Relaxed point defects in ZnSnSb2 (I-42d)

Each is one defect in a periodic cell, named by the atoms that it adds and removes. Nearby atoms may have rearranged, and its site needn't be the most stable one. Unless it was free, the lattice is the bulk crystal's, which may come from another functional.

One Zn vacancy (Sb32Sn16Zn15), relaxed in r2SCAN+rVV10:
63
Lattice="-12.5548 0 0 0 -12.5548 0 18.8322 18.8322 12.6076" pbc="T T T"
Sn -9.477 -9.46 0.041
Sn -3.077 -3.095 0.041
Zn -6.277 0 0.006
Sb -1.259 -1.366 1.378
Sb 1.259 1.366 1.378
Sb -7.695 -7.855 1.57
Sb -1.395 -7.873 1.56
Sb -4.86 -4.7 1.57
Sb 1.395 -4.681 1.56
Sb -7.702 -1.563 1.58
Sb -4.853 1.563 1.58
Sn -3.121 -6.283 3.143
Sn 3.121 -6.272 3.143
Zn -6.287 -3.139 3.143
Zn -0.061 -3.039 3.05
Sn -3.089 -0.059 3.108
Sn 3.089 0.059 3.108
Zn 0.061 3.039 3.05
Zn -6.268 3.139 3.143
Sb -1.549 -4.508 4.695
Sb 4.702 -4.544 4.729
Sb -4.705 -1.745 4.722
Sb 1.567 -1.737 4.692
Sb -1.567 1.737 4.692
Sb 4.705 1.745 4.722
Sb -4.702 4.544 4.729
Sb 1.549 4.508 4.695
Zn 3.118 -3.135 6.299
Sn 0 0 6.282
Sn 6.277 0 6.301
Zn -3.118 3.135 6.299
Zn 3.142 3.158 6.302
Sn 0 6.277 6.301
Sn 6.277 6.277 6.319
Zn 9.413 9.397 6.302
Sb 1.734 1.575 7.872
Sb 8.022 1.573 7.88
Sb 4.54 4.711 7.908
Sb 10.785 4.728 7.907
Sb 1.77 7.827 7.907
Sb 8.015 7.844 7.908
Sb 4.532 10.981 7.88
Sb 10.821 10.98 7.872
Sn 6.335 3.189 9.494
Sn 12.56 3.157 9.458
Sn 6.219 9.366 9.494
Sn 12.549 9.398 9.458
Zn 9.417 12.547 9.458
Zn 3.138 12.563 9.458
Zn 9.315 6.216 9.551
Zn 3.24 6.339 9.551
Sb 14.151 4.882 11.041
Sb 10.958 7.672 11.041
Sb 7.841 11.13 11.021
Sb 14.132 11.136 11.032
Sb 4.714 13.979 11.021
Sb 10.977 13.973 11.032
Sb 7.641 5.02 11.225
Sb 4.914 7.535 11.225
Sn 15.739 9.353 12.56
Zn 6.277 12.555 12.595
Zn 12.555 12.555 12.603
Sn 9.371 15.756 12.56
